Relaxed structures from a DFT study of interstitial C near the interface of SiO2 on the polar faces of 4H-SiC

They can include metastable forms and reference structures, such as a clean host or a free molecule. Learned potentials proposed many of the starting structures, and made any amorphous part.

A periodic cell (C92H8O63Si120, charge -3, net moment 1 μB), relaxed in r2SCAN:
283
Lattice="11.0972 0 0 -0.4268 11.089 0 -0.8096 0.6209 25.9901" pbc="T T T"
C 4.055 4.635 0.489
C 4.927 1.635 0.633
C 3.171 7.632 0.636
C 7.955 1.045 0.74
C 1.886 2.384 0.75
C 0.97 5.296 0.732
C 6.156 6.861 0.695
C 8.268 9.029 0.692
C 10.846 0.11 0.753
C 10.006 3.051 0.775
C 7.026 3.892 0.773
C 9.177 6.064 0.812
C 0.179 8.289 0.8
C 5.302 9.816 0.776
C 2.313 10.563 0.755
Si 3.627 2.9 1.228
Si 2.759 5.854 1.171
Si 6.582 2.178 1.348
Si 5.725 5.128 1.296
Si 7.848 7.323 1.348
Si 4.878 8.084 1.339
Si 1.891 8.821 1.343
Si 7.031 10.32 1.278
Si 1.45 0.666 1.377
Si 0.6 3.569 1.387
Si 8.732 4.314 1.382
Si -0.231 6.584 1.434
Si 9.975 9.5 1.373
Si 4.03 11.045 1.355
Si 9.638 1.362 1.495
C 2.749 5.834 3.121
C 6.585 2.144 3.228
C 3.612 2.891 3.159
C 5.722 5.106 3.192
C 7.872 7.311 3.23
C 4.875 8.069 3.216
C 1.901 8.796 3.228
C 7.03 10.3 3.19
C 4.032 11.032 3.233
C 1.464 0.658 3.256
C 9.595 1.384 3.328
C 0.613 3.602 3.259
C 8.731 4.347 3.255
C -0.227 6.568 3.283
C 9.994 9.518 3.255
Si 5.303 3.375 3.832
Si 2.331 4.115 3.819
Si 7.431 5.582 3.85
Si 4.443 6.334 3.812
Si 1.493 7.057 3.848
Si 6.585 8.562 3.832
Si 6.169 0.416 3.855
Si 3.177 1.167 3.852
Si 0.205 1.885 3.905
Si 8.289 2.618 3.887
Si 10.443 4.834 3.885
Si 9.577 7.796 3.881
Si 3.603 9.299 3.861
Si 0.616 10.015 3.875
Si 8.717 10.746 3.891
C 6.16 0.39 5.75
C 5.301 3.352 5.738
C 2.336 4.095 5.731
C 7.434 5.57 5.741
C 4.443 6.314 5.723
C 1.485 7.046 5.743
C 6.583 8.535 5.734
C 3.176 1.141 5.756
C 0.193 1.869 5.788
C 8.289 2.607 5.767
C 10.434 4.824 5.766
C 9.576 7.781 5.766
C 3.598 9.274 5.754
C 0.613 10.001 5.771
C 8.716 10.729 5.775
Si 1.477 0.644 6.4
Si 9.571 1.373 6.382
Si 6.579 2.115 6.375
Si 3.604 2.865 6.382
Si 0.635 3.605 6.378
Si 8.719 4.338 6.369
Si 5.723 5.085 6.356
Si 2.752 5.818 6.377
Si -0.221 6.555 6.37
Si 7.858 7.303 6.36
Si 4.877 8.041 6.366
Si 1.901 8.774 6.386
Si 10.004 9.507 6.394
Si 7.007 10.254 6.39
Si 4.028 10.999 6.385
C 5.726 5.104 8.242
C -0.213 6.576 8.249
C 7.864 7.324 8.239
C 1.479 0.663 8.293
C 9.577 1.386 8.258
C 6.58 2.12 8.261
C 3.613 2.88 8.287
C 0.643 3.621 8.259
C 8.731 4.351 8.251
C 2.758 5.832 8.28
C 4.885 8.056 8.264
C 1.907 8.788 8.281
C 10.011 9.529 8.282
C 7.014 10.271 8.284
C 4.033 11.015 8.285
Si 6.994 3.853 8.835
Si 9.165 6.109 8.832
Si 7.874 0.913 8.909
Si 4.883 1.646 8.938
Si 1.909 2.396 8.923
Si 10.039 3.104 8.851
Si 4.035 4.605 8.918
Si 1.051 5.342 8.911
Si 6.165 6.826 8.884
Si 3.189 7.558 8.913
Si 0.199 8.298 8.902
Si 8.297 9.041 8.902
Si 5.308 9.78 8.914
Si 2.332 10.518 8.914
Si -0.663 11.261 8.908
C 10.056 3.107 10.714
C 6.995 3.858 10.69
C 9.169 6.128 10.686
C 7.886 0.933 10.82
C 1.915 2.417 10.833
C 4.043 4.617 10.827
C 1.055 5.352 10.831
C 6.176 6.835 10.782
C 3.197 7.574 10.821
C 0.2 8.304 10.795
C 8.302 9.055 10.797
C 5.314 9.79 10.818
C 2.335 10.532 10.807
C -0.661 11.279 10.8
C 4.887 1.657 10.866
Si 8.739 4.364 11.116
Si 1.478 0.681 11.413
Si 9.598 1.436 11.45
Si 6.611 2.173 11.448
Si 5.778 5.096 11.392
Si -0.256 6.573 11.418
Si 7.89 7.308 11.396
Si 1.903 8.805 11.422
Si 10.019 9.547 11.402
Si 7.024 10.289 11.431
Si 3.61 2.906 11.502
Si 0.607 3.626 11.465
Si 2.771 5.851 11.461
Si 4.909 8.06 11.453
Si 4.031 11.005 11.478
C 8.746 4.344 12.843
C 1.485 0.673 13.27
C 5.823 5.076 13.271
C -0.286 6.546 13.33
C 7.904 7.275 13.295
C 1.888 8.795 13.3
C 10.021 9.562 13.273
C 7.021 10.288 13.312
C 9.593 1.462 13.421
C 6.629 2.179 13.379
C 0.57 3.625 13.421
C 2.787 5.859 13.372
C 4.928 8.045 13.383
C 4.033 10.98 13.403
C 3.588 2.916 13.47
Si 7.639 5.443 13.815
Si 8.362 2.876 13.897
Si 10.202 4.798 13.874
Si 4.565 6.294 13.924
Si 1.427 7.077 13.918
Si 9.587 7.832 13.887
Si 6.659 8.537 13.947
Si 0.625 10.042 13.892
Si 8.729 10.792 13.91
Si 6.181 0.435 13.973
Si 3.17 1.14 13.969
Si 0.234 1.868 13.996
Si 5.357 3.409 13.956
Si 3.581 9.209 14.013
Si 2.253 4.193 14.05
C 8.722 4.402 15.167
H 1.28 7.156 15.367
O 9.484 8 15.517
O 0.686 10.198 15.537
O 8.707 10.576 15.534
O 6.08 0.476 15.591
O 2.963 1.014 15.6
O 5.532 3.609 15.589
O 4.811 6.141 15.556
O 6.944 8.615 15.573
O 3.42 8.902 15.621
O 0.44 1.642 15.659
O 2.003 4.473 15.67
Si 8.425 9.083 16.148
Si 1.541 0.524 16.243
H 8.7 4.443 16.253
Si 5.207 4.889 16.525
H 10.385 1.775 17.061
Si 2.429 5.128 17.1
O 2.529 6.738 17.089
Si 3.233 8.211 17.09
Si 6.214 0.777 17.165
O 7.443 1.813 17.365
O 3.897 4.527 17.405
O 4.876 1.537 17.715
O 6.293 5.236 17.66
O 4.695 8.109 17.747
O 8.567 9.184 17.699
O 1.244 11.466 17.836
O 10.03 1.595 17.943
O 6.019 10.444 17.891
O 2.304 9.139 18.001
O 1.515 4.595 18.325
Si 8.621 2.199 18.407
O 8.742 3.821 18.549
Si 5.697 9.022 18.648
O 8.948 6.552 18.718
O -0.587 8.471 18.86
Si 1.497 10.207 18.91
O 6.925 8.093 19.039
Si 8.673 8.167 19.008
Si 4.543 2.23 19.145
O 2.981 2.624 19.324
Si 5.901 5.046 19.265
O 5.467 3.498 19.469
Si 8.709 5.166 19.482
C -0.078 9.532 19.537
Si 1.871 3.737 19.668
H 4.847 5.957 19.7
O 8.217 1.474 19.801
O 4.84 9.491 19.949
O 4.964 1.118 20.23
O 0.507 3.052 20.218
O 7.234 5.228 20.156
O 2.481 10.637 20.176
O 9.821 4.969 20.641
O 8.716 8.756 20.564
Si 4.055 10.716 20.623
O 2.412 4.721 20.871
Si 9.943 9.72 21.011
Si 8.668 1.259 21.333
Si -0.537 3.695 21.301
O 9.303 11.142 21.504
O 9.461 2.617 21.75
O 1.044 6.783 21.782
O 7.314 1.02 22.214
Si 1.641 5.322 22.175
O 4.531 10.665 22.181
O -0.362 9.08 22.298
O 0.407 4.288 22.503
Si 0.159 7.665 22.823
Si 5.603 11.534 23.046
O 9.96 6.756 23.211
O 2.544 5.547 23.498
O 5.181 1.558 23.822
O 8.818 4.452 24.096
O 1.129 7.896 24.107
O 4.088 3.703 24.2
O 9.741 2.024 24.307
O 5.081 5.992 24.302
O 3.927 8.183 24.274
O 6.665 8.25 24.273
O 2.372 10.113 24.323
O 8.697 10.376 24.331
O 6.157 10.656 24.272
O -0.008 11.244 24.335
O 2.6 1.587 24.359
Si 9.58 5.858 24.485
Si 3.676 5.182 24.606
Si 4.053 2.209 24.75
Si 5.315 7.513 24.825
Si 2.435 8.564 24.789
Si 7.303 9.676 24.831
Si 1.49 11.318 24.908
Si 9.623 11.623 24.886
Si 8.781 3.117 25.048
O 7.422 2.152 25.321
O -0.102 5.646 25.292
O 8.544 6.764 25.351
H 0.993 3.02 25.646
H 6.251 4.499 25.669
H -0.649 8.863 25.695
H 4.464 10.449 25.673

A periodic cell (C92H8O63Si120, charge -2, net moment 2 μB), relaxed in r2SCAN:
283
Lattice="11.0972 0 0 -0.4268 11.089 0 -0.8096 0.6209 25.9901" pbc="T T T"
C 4.053 4.63 0.495
C 4.924 1.63 0.639
C 3.168 7.624 0.638
C 7.953 1.037 0.74
C 0.965 5.29 0.731
C 6.153 6.856 0.697
C 8.266 9.023 0.693
C 10.844 0.105 0.756
C 1.882 2.377 0.752
C 10.004 3.044 0.779
C 7.024 3.885 0.775
C 9.175 6.06 0.815
C 0.177 8.284 0.801
C 5.299 9.81 0.778
C 2.311 10.555 0.757
Si 3.621 2.895 1.227
Si 2.753 5.848 1.171
Si 6.583 2.171 1.346
Si 5.726 5.124 1.293
Si 7.846 7.318 1.347
Si 4.875 8.078 1.336
Si 1.889 8.814 1.342
Si 7.028 10.314 1.273
Si 1.449 0.659 1.375
Si 0.597 3.565 1.385
Si 8.73 4.309 1.384
Si -0.232 6.58 1.433
Si 9.973 9.495 1.37
Si 4.028 11.039 1.355
Si 9.633 1.357 1.495
C 2.747 5.833 3.124
C 6.586 2.143 3.23
C 3.613 2.891 3.159
C 5.723 5.104 3.193
C 7.871 7.31 3.231
C 4.874 8.067 3.217
C 1.9 8.796 3.23
C 7.03 10.301 3.19
C 4.031 11.03 3.235
C 1.464 0.658 3.256
C 9.595 1.381 3.329
C 0.613 3.6 3.26
C 8.731 4.346 3.258
C -0.227 6.566 3.284
C 9.994 9.515 3.255
Si 5.304 3.377 3.834
Si 2.332 4.117 3.818
Si 7.433 5.584 3.85
Si 4.443 6.334 3.814
Si 1.493 7.059 3.847
Si 6.586 8.563 3.831
Si 6.168 0.418 3.855
Si 3.178 1.168 3.851
Si 0.205 1.886 3.908
Si 8.291 2.62 3.886
Si 10.443 4.835 3.886
Si 9.578 7.796 3.881
Si 3.602 9.3 3.861
Si 0.616 10.017 3.875
Si 8.719 10.745 3.891
C 6.165 0.402 5.75
C 5.307 3.365 5.739
C 2.34 4.109 5.731
C 7.438 5.581 5.742
C 4.449 6.327 5.724
C 1.489 7.059 5.744
C 6.587 8.548 5.733
C 3.18 1.156 5.756
C 0.198 1.882 5.789
C 8.293 2.618 5.768
C 10.438 4.835 5.767
C 9.581 7.793 5.767
C 3.603 9.288 5.756
C 0.617 10.014 5.771
C 8.721 10.74 5.775
Si 1.48 0.654 6.399
Si 9.576 1.383 6.381
Si 6.582 2.125 6.374
Si 3.608 2.877 6.382
Si 0.637 3.616 6.378
Si 8.723 4.349 6.37
Si 5.726 5.096 6.356
Si 2.757 5.829 6.378
Si -0.218 6.565 6.369
Si 7.862 7.313 6.359
Si 4.881 8.053 6.366
Si 1.904 8.785 6.386
Si 10.008 9.518 6.395
Si 7.011 10.265 6.39
Si 4.032 11.012 6.386
C 8.732 4.354 8.25
C 5.727 5.106 8.241
C -0.212 6.578 8.248
C 7.864 7.327 8.237
C 1.48 0.665 8.291
C 9.578 1.388 8.255
C 6.581 2.123 8.258
C 3.613 2.881 8.286
C 0.645 3.624 8.259
C 2.759 5.835 8.28
C 4.886 8.058 8.262
C 1.907 8.791 8.28
C 10.012 9.531 8.282
C 7.016 10.274 8.282
C 4.035 11.017 8.284
Si 6.994 3.854 8.835
Si 9.165 6.111 8.831
Si 7.875 0.914 8.909
Si 4.884 1.648 8.938
Si 1.91 2.397 8.925
Si 10.041 3.104 8.851
Si 4.035 4.605 8.919
Si 1.053 5.343 8.913
Si 6.166 6.827 8.885
Si 3.189 7.56 8.914
Si 0.199 8.297 8.904
Si 8.298 9.042 8.903
Si 5.309 9.78 8.915
Si 2.333 10.519 8.915
Si -0.663 11.263 8.908
C 10.055 3.1 10.711
C 6.992 3.851 10.688
C 9.168 6.123 10.682
C 7.884 0.927 10.817
C 1.912 2.411 10.833
C 4.041 4.611 10.827
C 1.053 5.347 10.83
C 6.174 6.829 10.78
C 3.196 7.567 10.819
C 0.198 8.297 10.796
C 8.3 9.048 10.797
C 5.312 9.784 10.817
C 2.333 10.526 10.805
C -0.663 11.275 10.8
C 4.885 1.652 10.866
Si 8.738 4.358 11.111
Si 1.476 0.676 11.414
Si 6.612 2.166 11.449
Si 5.777 5.093 11.391
Si -0.256 6.567 11.419
Si 7.887 7.302 11.396
Si 1.902 8.8 11.424
Si 10.017 9.543 11.404
Si 7.021 10.284 11.432
Si 9.594 1.431 11.451
Si 3.606 2.901 11.505
Si 0.607 3.622 11.465
Si 2.769 5.846 11.463
Si 4.908 8.056 11.454
Si 4.029 11 11.48
C 8.746 4.345 12.835
C 1.484 0.674 13.268
C 5.823 5.077 13.268
C -0.286 6.545 13.33
C 7.904 7.274 13.292
C 1.888 8.796 13.298
C 10.021 9.561 13.272
C 7.021 10.288 13.31
C 9.593 1.461 13.419
C 6.629 2.178 13.376
C 0.57 3.625 13.419
C 2.788 5.859 13.371
C 4.929 8.046 13.381
C 4.032 10.98 13.402
C 3.589 2.917 13.469
Si 7.64 5.442 13.809
Si 8.362 2.88 13.888
Si 10.2 4.796 13.87
Si 4.566 6.295 13.928
Si 1.429 7.078 13.919
Si 9.586 7.831 13.891
Si 6.659 8.537 13.949
Si 0.625 10.043 13.894
Si 8.728 10.79 13.912
Si 6.18 0.435 13.975
Si 3.169 1.14 13.973
Si 0.234 1.868 14.001
Si 5.358 3.409 13.961
Si 3.58 9.209 14.017
Si 2.252 4.195 14.053
C 8.721 4.404 15.161
H 1.28 7.161 15.368
O 9.484 8.001 15.517
O 0.685 10.2 15.535
O 8.707 10.575 15.533
O 6.082 0.478 15.59
O 2.962 1.014 15.6
O 5.539 3.612 15.588
O 4.818 6.141 15.554
O 6.946 8.614 15.571
O 3.42 8.899 15.62
O 0.442 1.644 15.659
O 1.993 4.48 15.667
Si 1.542 0.524 16.248
H 8.698 4.444 16.247
Si 8.425 9.083 16.153
Si 5.207 4.89 16.53
H 10.392 1.786 17.077
Si 2.425 5.129 17.103
O 2.529 6.737 17.083
Si 3.233 8.211 17.095
Si 6.217 0.775 17.169
O 7.449 1.81 17.36
O 3.892 4.522 17.395
O 4.88 1.537 17.715
O 6.291 5.237 17.663
O 4.695 8.108 17.746
O 8.569 9.184 17.701
O 1.242 11.465 17.839
O 6.022 10.44 17.887
O 10.031 1.591 17.951
O 2.301 9.141 17.998
O 1.513 4.593 18.326
Si 8.621 2.198 18.41
O 8.742 3.821 18.545
Si 5.698 9.02 18.65
O 8.95 6.55 18.716
O -0.588 8.47 18.861
Si 1.496 10.206 18.914
O 6.927 8.09 19.038
Si 8.674 8.164 19.011
Si 4.544 2.23 19.147
O 2.982 2.622 19.323
Si 5.902 5.046 19.27
O 5.466 3.499 19.469
Si 8.711 5.164 19.48
C -0.079 9.53 19.54
Si 1.871 3.733 19.669
H 4.848 5.957 19.704
O 8.212 1.476 19.803
O 4.843 9.492 19.95
O 4.965 1.118 20.232
O 0.508 3.047 20.221
O 7.237 5.226 20.158
O 2.481 10.635 20.177
O 9.823 4.965 20.64
O 8.716 8.753 20.567
Si 4.055 10.715 20.623
O 2.411 4.718 20.873
Si 9.942 9.719 21.012
Si 8.667 1.258 21.334
Si -0.537 3.691 21.301
O 9.301 11.14 21.508
O 9.461 2.615 21.755
O 1.044 6.782 21.786
O 7.315 1.017 22.221
Si 1.638 5.319 22.174
O 4.528 10.664 22.184
O -0.366 9.079 22.304
O 0.404 4.287 22.506
Si 0.155 7.663 22.821
Si 5.604 11.529 23.045
O 9.956 6.753 23.213
O 2.54 5.544 23.501
O 5.185 1.55 23.832
O 8.808 4.448 24.105
O 1.121 7.89 24.114
O 4.086 3.697 24.21
O 9.745 2.022 24.312
O 5.082 5.982 24.31
O 3.924 8.173 24.277
O 6.667 8.241 24.279
O 2.374 10.105 24.33
O 8.697 10.369 24.337
O 6.154 10.649 24.275
O -0.01 11.237 24.339
O 2.599 1.581 24.367
Si 9.578 5.853 24.483
Si 3.672 5.178 24.602
Si 4.053 2.202 24.75
Si 5.314 7.506 24.822
Si 2.431 8.554 24.785
Si 7.301 9.67 24.828
Si 1.489 11.311 24.906
Si 9.621 11.618 24.883
Si 8.78 3.111 25.047
O 7.425 2.139 25.326
O -0.105 5.635 25.295
O 8.545 6.759 25.357
H 0.989 3.012 25.647
H 6.248 4.493 25.671
H -0.651 8.858 25.696
H 4.461 10.443 25.675

A periodic cell (C92H8O63Si120), relaxed in r2SCAN:
283
Lattice="11.0972 0 0 -0.4268 11.089 0 -0.8096 0.6209 25.9901" pbc="T T T"
C 4.055 4.644 0.509
C 4.934 1.637 0.641
C 3.157 7.636 0.639
C 0.956 5.309 0.736
C 6.146 6.878 0.712
C 8.269 9.041 0.72
C 10.841 0.123 0.771
C 7.944 1.056 0.751
C 1.874 2.392 0.76
C 9.997 3.061 0.79
C 7.017 3.904 0.793
C 9.169 6.079 0.817
C 0.171 8.301 0.811
C 5.293 9.825 0.78
C 2.309 10.573 0.756
Si 3.618 2.904 1.228
Si 2.739 5.862 1.175
Si 5.724 5.144 1.308
Si 4.862 8.098 1.342
Si 1.882 8.832 1.349
Si 7.019 10.335 1.276
Si 1.448 0.673 1.384
Si 6.581 2.188 1.366
Si 0.59 3.587 1.39
Si 8.722 4.33 1.398
Si -0.24 6.597 1.441
Si 7.84 7.335 1.364
Si 9.973 9.513 1.391
Si 4.023 11.054 1.364
Si 9.619 1.376 1.503
C 2.726 5.857 3.132
C 6.568 2.167 3.25
C 3.598 2.911 3.163
C 5.703 5.129 3.206
C 7.851 7.335 3.244
C 4.853 8.089 3.225
C 1.881 8.822 3.239
C 7.008 10.327 3.199
C 4.011 11.05 3.245
C 1.446 0.683 3.266
C 9.577 1.402 3.338
C 0.594 3.622 3.268
C 8.711 4.372 3.271
C -0.247 6.587 3.295
C 9.977 9.537 3.271
Si 2.316 4.14 3.827
Si 4.421 6.359 3.833
Si 6.564 8.587 3.846
Si 6.143 0.444 3.872
Si 3.16 1.194 3.863
Si 0.185 1.909 3.929
Si 8.272 2.648 3.899
Si 5.281 3.404 3.852
Si 10.42 4.859 3.9
Si 7.411 5.611 3.865
Si 1.471 7.089 3.86
Si 9.556 7.82 3.899
Si 3.58 9.323 3.875
Si 0.594 10.042 3.892
Si 8.699 10.766 3.908
C 2.308 4.146 5.742
C 4.416 6.365 5.738
C 6.551 8.584 5.746
C 6.131 0.435 5.765
C 3.149 1.192 5.769
C 0.166 1.915 5.804
C 8.26 2.651 5.778
C 5.274 3.402 5.753
C 10.408 4.87 5.779
C 7.404 5.616 5.755
C 1.458 7.095 5.758
C 9.548 7.827 5.781
C 3.57 9.324 5.772
C 0.586 10.049 5.787
C 8.686 10.772 5.789
Si 1.445 0.688 6.418
Si 9.541 1.414 6.396
Si 6.545 2.158 6.386
Si 3.575 2.914 6.399
Si 0.604 3.649 6.391
Si 8.689 4.382 6.381
Si 5.69 5.133 6.373
Si 2.725 5.866 6.395
Si -0.254 6.6 6.384
Si 7.825 7.348 6.376
Si 4.845 8.088 6.388
Si 1.87 8.82 6.409
Si 9.973 9.551 6.413
Si 6.974 10.295 6.408
Si 3.997 11.046 6.408
C 1.433 0.694 8.309
C 9.529 1.414 8.266
C 6.529 2.151 8.266
C 3.564 2.911 8.301
C 0.599 3.654 8.269
C 8.682 4.385 8.255
C 5.677 5.139 8.257
C 2.714 5.871 8.295
C -0.258 6.611 8.26
C 7.813 7.359 8.252
C 4.836 8.09 8.288
C 1.861 8.825 8.305
C 9.965 9.56 8.298
C 6.962 10.299 8.299
C 3.982 11.044 8.309
Si 6.941 3.883 8.846
Si 9.114 6.143 8.839
Si 7.818 0.94 8.917
Si 1.859 2.424 8.943
Si 9.989 3.135 8.855
Si 3.982 4.635 8.936
Si 1.006 5.376 8.923
Si 6.113 6.859 8.909
Si 3.138 7.594 8.948
Si 0.151 8.33 8.926
Si 8.249 9.072 8.922
Si 5.254 9.809 8.95
Si 10.386 11.292 8.925
Si 4.83 1.675 8.957
Si 2.278 10.551 8.953
C 9.989 3.128 10.709
C 6.922 3.874 10.694
C 9.106 6.153 10.685
C 7.805 0.943 10.814
C 3.976 4.637 10.846
C 0.998 5.381 10.828
C 6.106 6.86 10.809
C 0.139 8.33 10.821
C 8.242 9.075 10.819
C -0.728 11.306 10.815
C 4.815 1.674 10.888
C 1.844 2.437 10.851
C 3.131 7.602 10.866
C 5.24 9.812 10.863
C 2.257 10.56 10.856
Si 8.671 4.386 11.104
Si 9.505 1.453 11.433
Si 5.711 5.118 11.405
Si -0.314 6.593 11.414
Si 7.825 7.329 11.409
Si 9.961 9.579 11.429
Si 1.396 0.715 11.466
Si 6.544 2.185 11.454
Si 3.537 2.924 11.521
Si 0.542 3.664 11.454
Si 2.705 5.874 11.491
Si 4.84 8.088 11.508
Si 1.831 8.836 11.481
Si 6.959 10.306 11.458
Si 3.951 11.031 11.534
C 8.667 4.377 12.825
C 5.752 5.099 13.281
C -0.347 6.568 13.311
C 7.84 7.302 13.304
C 9.96 9.6 13.304
C 6.953 10.303 13.344
C 1.37 0.738 13.351
C 9.471 1.481 13.357
C 6.551 2.193 13.378
C 0.496 3.683 13.38
C 2.721 5.888 13.411
C 1.803 8.842 13.375
C 3.513 2.944 13.48
C 4.856 8.078 13.468
C 3.931 11.02 13.484
Si 7.569 5.468 13.811
Si 8.281 2.91 13.871
Si 10.123 4.829 13.854
Si 1.347 7.1 13.948
Si 9.538 7.847 13.859
Si 8.659 10.817 13.937
Si 6.11 0.453 13.989
Si 3.052 1.201 14.049
Si 0.06 1.964 13.964
Si 5.286 3.422 13.957
Si 4.506 6.309 13.97
Si 6.61 8.554 14
Si 0.541 10.111 13.993
Si 2.18 4.207 14.052
Si 3.489 9.241 14.109
C 8.643 4.435 15.145
H 1.164 7.14 15.396
O 9.51 7.969 15.49
O 6.079 0.43 15.608
O -0.276 2.08 15.566
O 5.496 3.575 15.586
O 4.816 6.127 15.593
O 6.967 8.585 15.632
O 8.683 10.551 15.573
O 2.782 1.182 15.684
O 1.964 4.395 15.692
O 3.257 8.962 15.743
O 0.598 10.314 15.652
Si 8.472 9.038 16.148
H 8.631 4.459 16.23
Si 5.207 4.851 16.533
Si 1.586 0.48 16.564
C 0.223 1.768 16.843
O 2.521 6.651 17.027
Si 2.433 5.05 17.105
Si 6.362 0.709 17.157
Si 3.124 8.146 17.164
O 7.652 1.685 17.262
H 0.647 2.685 17.261
O 3.912 4.49 17.429
O 10.264 1.359 17.698
O 6.333 5.135 17.652
O 8.811 8.958 17.708
O 5.059 1.447 17.785
O 4.62 8.136 17.764
O 6.191 10.351 17.865
O 1.719 11.221 18.036
Si 8.891 2.047 18.241
O 2.132 8.769 18.286
O 9.042 3.672 18.394
O 1.553 4.543 18.369
O 9.073 6.419 18.623
Si 5.687 8.993 18.61
Si 8.485 7.915 18.9
O 6.869 7.951 18.982
Si 1.641 10.045 19.146
Si 4.627 2.127 19.188
O 3.07 2.557 19.271
Si 6.014 4.91 19.264
Si 8.896 4.977 19.369
O 5.554 3.387 19.525
O 8.448 1.372 19.656
Si 1.971 3.654 19.678
O 0.134 9.938 19.704
H 5.031 5.859 19.777
O 7.426 5.041 20.038
O 5.014 9.464 19.988
O 0.634 2.898 20.206
O 4.925 1.02 20.314
O 9.113 8.497 20.261
O 2.601 10.314 20.432
O 9.965 4.809 20.564
Si -0.969 9.611 20.842
Si 4.171 10.594 20.75
O 2.498 4.613 20.9
Si 8.764 1.124 21.223
Si -0.422 3.538 21.278
O 9.29 10.905 21.331
O 9.599 2.43 21.71
O 1.077 6.654 21.769
O 7.4 0.945 22.114
O -0.211 8.973 22.116
Si 1.696 5.21 22.187
O 4.699 10.543 22.273
O 0.472 4.158 22.498
Si 0.214 7.58 22.781
Si 5.718 11.539 23.055
O 9.97 6.75 23.197
O 2.56 5.485 23.523
O 5.228 1.57 23.75
O 8.803 4.462 24.107
O 1.15 7.864 24.076
O 4.175 3.709 24.246
O 9.7 2.023 24.321
O 5.095 6.014 24.324
O 3.925 8.194 24.284
O 6.652 8.3 24.288
O 2.347 10.106 24.326
O 6.273 10.764 24.345
O 0.006 11.31 24.325
O 2.661 1.583 24.358
O 8.768 10.335 24.361
Si 9.567 5.871 24.484
Si 3.708 5.177 24.625
Si 4.119 2.199 24.733
Si 5.314 7.539 24.836
Si 2.428 8.559 24.782
Si 7.345 9.688 24.862
Si 1.504 11.338 24.902
Si 9.633 11.635 24.898
Si 8.76 3.13 25.057
O 7.387 2.189 25.344
O -0.118 5.661 25.3
O 8.528 6.777 25.353
H 0.977 3.023 25.654
H 6.237 4.509 25.69
H -0.665 8.879 25.706
H 4.45 10.455 25.676
